Relaxed surfaces of ZrSc3P4 (C2/m)

Miller indices refer to the conventional cell with roughly a = 12.4 Å, b = 3.7 Å, c = 6.5 Å, beta = 100.0°. A slab's termination, or an adsorbate's site, needn't be the most stable one. Unless it was free, the lattice is the bulk crystal's, which may come from another functional.

A (31-1) slab (16 P, 12 Sc and 4 Zr atoms), relaxed in RPBE:
32
Lattice="7.5547 0 0 -3.7725 7.5507 0 0 0 23.0206" pbc="T T F"
P 0.019 3.787 7.396
P 3.775 3.795 7.389
P 0.023 7.546 7.394
P 3.778 7.546 7.422
Sc 1.895 1.897 7.623
Sc 5.67 1.893 7.621
Sc -1.878 5.663 7.628
Zr 1.901 5.67 7.694
Zr 0.016 0.016 10.184
Sc 3.771 0.007 10.158
P 1.893 1.893 10.188
P 5.669 1.889 10.196
Sc -0.003 3.776 10.158
Sc 3.785 3.764 10.154
P -1.886 5.667 10.202
P 1.895 5.666 10.215
Zr 1.871 1.871 12.837
P 0 3.771 12.819
P 3.775 3.772 12.806
P 0 7.549 12.824
P 3.776 7.545 12.833
Sc 5.671 1.88 12.862
Sc -1.882 5.661 12.863
Sc 1.884 5.673 12.867
Zr 3.768 3.767 15.327
Sc -0.008 3.774 15.393
Sc -0.001 7.544 15.4
Sc 3.775 7.54 15.397
P 1.892 1.892 15.599
P 5.647 1.892 15.627
P 1.894 5.642 15.631
P -1.904 5.65 15.625

A (31-1) slab with O added as an adsorbate (1 O, 16 P, 12 Sc and 4 Zr atoms), relaxed in RPBE with the first 16 atoms held:
33
Lattice="7.5547 0 0 -3.7725 7.5507 0 0 0 23.0206" pbc="T T F"
P 0.019 3.787 6.146
P 3.775 3.795 6.139
P 0.023 7.546 6.144
P 3.778 7.546 6.172
Sc 1.895 1.897 6.373
Sc 5.67 1.893 6.371
Sc -1.878 5.663 6.378
Zr 1.901 5.67 6.444
Zr 0.016 0.016 8.934
Sc 3.771 0.007 8.908
P 1.893 1.893 8.938
P 5.669 1.889 8.946
Sc -0.003 3.776 8.908
Sc 3.785 3.764 8.904
P -1.886 5.667 8.952
P 1.895 5.666 8.965
P 3.781 3.786 11.531
Zr 1.883 1.873 11.592
Sc 5.681 1.883 11.586
P 0 3.769 11.594
Sc -1.882 5.665 11.608
Sc 1.88 5.671 11.609
P 0.01 7.541 11.561
P 3.776 7.549 11.603
Zr 3.71 3.86 14.047
Sc -0.052 7.442 14.128
Sc 0.003 0.07 14.209
Sc -0.002 3.685 14.206
P 2.027 1.882 14.263
P 5.437 1.885 14.387
P -1.92 5.622 14.408
P 1.875 5.666 14.411
O -0.665 1.888 15.258

A (31-1) slab with O added as an adsorbate (1 O, 16 P, 12 Sc and 4 Zr atoms), relaxed in RPBE with the first 16 atoms held:
33
Lattice="7.5547 0 0 -3.7725 7.5507 0 0 0 23.0206" pbc="T T F"
P 0.019 3.787 6.146
P 3.775 3.795 6.139
P 0.023 7.546 6.144
P 3.778 7.546 6.172
Sc 1.895 1.897 6.373
Sc 5.67 1.893 6.371
Sc -1.878 5.663 6.378
Zr 1.901 5.67 6.444
Zr 0.016 0.016 8.934
Sc 3.771 0.007 8.908
P 1.893 1.893 8.938
P 5.669 1.889 8.946
Sc -0.003 3.776 8.908
Sc 3.785 3.764 8.904
P -1.886 5.667 8.952
P 1.895 5.666 8.965
P 3.777 -0.001 11.599
Zr 1.865 1.877 11.597
Sc 5.649 1.882 11.585
P -0.004 3.782 11.555
P 3.777 3.776 11.579
Sc -1.875 5.667 11.612
Sc 1.891 5.67 11.613
P 3.772 7.539 11.568
Zr 3.786 3.699 14.141
Sc 0.073 3.872 14.118
Sc -3.697 7.456 14.123
Sc 3.789 0.09 14.211
P 1.79 1.901 14.266
P 5.875 1.893 14.352
P -1.862 5.625 14.413
P 1.956 5.663 14.398
O 4.466 1.904 15.31

A (31-1) slab with O added as an adsorbate (1 O, 16 P, 12 Sc and 4 Zr atoms), relaxed in RPBE with the first 16 atoms held:
33
Lattice="7.5547 0 0 -3.7725 7.5507 0 0 0 23.0206" pbc="T T F"
P 0.019 3.787 6.146
P 3.775 3.795 6.139
P 0.023 7.546 6.144
P 3.778 7.546 6.172
Sc 1.895 1.897 6.373
Sc 5.67 1.893 6.371
Sc -1.878 5.663 6.378
Zr 1.901 5.67 6.444
Zr 0.016 0.016 8.934
Sc 3.771 0.007 8.908
P 1.893 1.893 8.938
P 5.669 1.889 8.946
Sc -0.003 3.776 8.908
Sc 3.785 3.764 8.904
P -1.886 5.667 8.952
P 1.895 5.666 8.965
P 0.003 0.004 11.583
P 3.774 0.003 11.574
Zr 1.914 1.913 11.623
P 0.006 3.772 11.587
P 3.771 3.773 11.585
Sc 5.648 1.907 11.654
Sc -1.902 5.641 11.651
Sc 1.907 5.647 11.656
Sc -0.002 3.781 14.202
Sc 0.015 7.545 14.19
Sc 3.776 7.541 14.191
P 1.86 1.859 14.307
P 5.707 1.855 14.353
P -1.85 5.695 14.351
P 1.859 5.688 14.353
Zr 3.787 3.775 14.845
O 3.766 3.757 16.609

A (101) slab (16 P, 12 Sc and 4 Zr atoms), relaxed in RPBE:
32
Lattice="3.7759 0 0 0 15.1172 0 0 0 23.0183" pbc="T T F"
P 1.888 1.915 7.398
P 1.888 5.652 7.391
P 1.888 9.448 7.425
P 1.888 13.234 7.39
Sc 0 7.567 7.627
Sc 0 11.352 7.62
Sc 0 15.104 7.621
Zr 0 3.781 7.704
Sc 1.888 13.221 10.144
Sc 1.888 1.868 10.171
P 0 3.78 10.214
Sc 1.888 5.694 10.162
P 0 7.562 10.197
Zr 1.888 9.453 10.166
P 0 11.338 10.202
P 0 15.113 10.192
P 1.888 1.888 12.821
P 1.888 5.67 12.805
Sc 0 7.583 12.847
P 1.888 9.455 12.826
P 1.888 13.229 12.817
Sc 0 3.756 12.857
Sc 0 11.347 12.874
Zr 0 15.115 12.853
Zr 1.888 5.669 15.314
Sc 1.888 1.883 15.391
Sc 1.888 9.464 15.397
Sc 1.888 13.215 15.398
P 0 0.002 15.594
P 0 3.799 15.628
P 0 7.536 15.62
P 0 11.334 15.628

A (101) slab with O added as an adsorbate (1 O, 32 P, 24 Sc and 8 Zr atoms), relaxed in RPBE with the first 32 atoms held:
65
Lattice="7.5517 0 0 0 15.1172 0 0 0 23.0183" pbc="T T F"
P 1.888 1.915 6.148
P 5.664 1.915 6.148
P 1.888 5.652 6.141
P 5.664 5.652 6.141
P 1.888 13.234 6.14
P 5.664 13.234 6.14
P 1.888 9.448 6.175
P 5.664 9.448 6.175
Sc 0 7.567 6.377
Sc 3.776 7.567 6.377
Sc 0 11.352 6.37
Sc 3.776 11.352 6.37
Sc 0 15.104 6.371
Sc 3.776 15.104 6.371
Zr 0 3.781 6.454
Zr 3.776 3.781 6.454
Sc 1.888 1.868 8.921
Sc 5.664 1.868 8.921
Sc 1.888 5.694 8.912
Sc 5.664 5.694 8.912
P 0 7.562 8.947
P 3.776 7.562 8.947
Zr 1.888 9.453 8.916
Zr 5.664 9.453 8.916
Sc 1.888 13.221 8.894
Sc 5.664 13.221 8.894
P 0 15.113 8.942
P 3.776 15.113 8.942
P 0 3.78 8.964
P 3.776 3.78 8.964
P 0 11.338 8.952
P 3.776 11.338 8.952
P 1.895 5.664 11.542
P 5.657 5.664 11.542
Zr 3.776 0.01 11.588
P 1.885 1.888 11.563
P 5.667 1.888 11.563
Sc 0 3.754 11.596
Sc 3.776 3.754 11.599
Sc 0 7.573 11.598
Sc 3.776 7.59 11.606
P 1.884 9.456 11.608
P 5.668 9.456 11.608
Sc 0 11.338 11.599
Sc 3.776 11.337 11.638
P 1.895 13.229 11.565
P 5.656 13.229 11.565
Zr 0 15.109 11.604
Zr 1.904 5.649 14.049
Zr 5.648 5.649 14.049
Sc 1.872 1.905 14.133
Sc 5.68 1.905 14.133
Sc 1.975 13.311 14.14
Sc 5.577 13.311 14.14
Sc 1.806 9.469 14.225
Sc 5.746 9.469 14.225
P 0 0.021 14.332
P 0 7.409 14.294
P 3.776 0.07 14.363
P 0 3.794 14.374
P 3.776 3.784 14.375
P 3.776 7.549 14.378
P 3.776 11.337 14.417
P 0 11.573 14.357
O 0 10.139 15.266

A (101) slab with O added as an adsorbate (1 O, 32 P, 24 Sc and 8 Zr atoms), relaxed in RPBE with the first 32 atoms held:
65
Lattice="7.5517 0 0 0 15.1172 0 0 0 23.0183" pbc="T T F"
P 1.888 1.915 6.148
P 5.664 1.915 6.148
P 1.888 5.652 6.141
P 5.664 5.652 6.141
P 1.888 13.234 6.14
P 5.664 13.234 6.14
P 1.888 9.448 6.175
P 5.664 9.448 6.175
Sc 0 7.567 6.377
Sc 3.776 7.567 6.377
Sc 0 11.352 6.37
Sc 3.776 11.352 6.37
Sc 0 15.104 6.371
Sc 3.776 15.104 6.371
Zr 0 3.781 6.454
Zr 3.776 3.781 6.454
Sc 1.888 1.868 8.921
Sc 5.664 1.868 8.921
Sc 1.888 5.694 8.912
Sc 5.664 5.694 8.912
P 0 7.562 8.947
P 3.776 7.562 8.947
Zr 1.888 9.453 8.916
Zr 5.664 9.453 8.916
Sc 1.888 13.221 8.894
Sc 5.664 13.221 8.894
P 0 15.113 8.942
P 3.776 15.113 8.942
P 0 3.78 8.964
P 3.776 3.78 8.964
P 0 11.338 8.952
P 3.776 11.338 8.952
P 5.671 5.685 11.532
Zr 3.767 0.001 11.602
P 1.887 1.889 11.596
P 5.674 1.881 11.559
Sc 0.018 3.764 11.597
Sc 3.788 3.764 11.601
P 1.891 5.671 11.576
Sc 0.009 7.582 11.603
Sc 3.767 7.582 11.591
P 1.886 9.456 11.581
P 5.663 9.454 11.578
Sc 3.776 11.344 11.623
Sc 7.548 11.345 11.623
P 1.888 13.228 11.569
P 5.661 13.23 11.569
Zr 0.004 15.111 11.606
Zr 5.61 5.761 14.035
Sc 5.616 1.788 14.118
Zr 1.896 5.596 14.127
Sc 5.663 9.469 14.147
Sc 1.887 1.964 14.205
Sc 1.874 9.48 14.156
Sc 1.878 13.207 14.154
Sc 5.656 13.221 14.151
P 3.913 3.801 14.275
P 0.009 0.014 14.356
P 7.348 3.792 14.378
P 0.014 7.52 14.405
P 3.729 7.547 14.377
P 3.771 11.332 14.381
P 7.536 11.335 14.38
P 3.736 15.105 14.359
O 1.229 3.813 15.296

A (101) slab with O added as an adsorbate (1 O, 32 P, 24 Sc and 8 Zr atoms), relaxed in RPBE with the first 32 atoms held:
65
Lattice="7.5517 0 0 0 15.1172 0 0 0 23.0183" pbc="T T F"
P 1.888 1.915 6.148
P 5.664 1.915 6.148
P 1.888 5.652 6.141
P 5.664 5.652 6.141
P 1.888 13.234 6.14
P 5.664 13.234 6.14
P 1.888 9.448 6.175
P 5.664 9.448 6.175
Sc 0 7.567 6.377
Sc 3.776 7.567 6.377
Sc 0 11.352 6.37
Sc 3.776 11.352 6.37
Sc 0 15.104 6.371
Sc 3.776 15.104 6.371
Zr 0 3.781 6.454
Zr 3.776 3.781 6.454
Sc 1.888 1.868 8.921
Sc 5.664 1.868 8.921
Sc 1.888 5.694 8.912
Sc 5.664 5.694 8.912
P 0 7.562 8.947
P 3.776 7.562 8.947
Zr 1.888 9.453 8.916
Zr 5.664 9.453 8.916
Sc 1.888 13.221 8.894
Sc 5.664 13.221 8.894
P 0 15.113 8.942
P 3.776 15.113 8.942
P 0 3.78 8.964
P 3.776 3.78 8.964
P 0 11.338 8.952
P 3.776 11.338 8.952
Zr 0.001 0 11.604
Zr 3.775 0 11.604
P 1.888 1.89 11.583
P 5.664 1.894 11.566
Sc 0.032 3.799 11.636
Sc 3.744 3.799 11.636
P 1.888 5.665 11.571
P 5.664 5.667 11.573
Sc 0.031 7.537 11.628
Sc 3.745 7.537 11.628
P 1.888 9.446 11.582
P 5.664 9.442 11.563
Sc 3.777 11.336 11.623
Sc 7.551 11.336 11.623
P 1.888 13.229 11.563
P 5.664 13.23 11.563
Zr 5.664 5.672 14.109
Sc 5.664 13.215 14.148
Sc 1.888 1.885 14.17
Sc 5.664 1.892 14.156
Sc 1.888 9.463 14.171
Sc 5.664 9.456 14.155
Sc 1.888 13.214 14.153
P 0.003 15.112 14.326
P 3.773 15.112 14.326
P 3.818 3.758 14.366
P 7.51 3.758 14.366
P 3.819 7.577 14.357
P 7.509 7.577 14.357
P 0.002 11.342 14.357
P 3.774 11.342 14.357
Zr 1.888 5.672 14.851
O 1.888 5.673 16.618
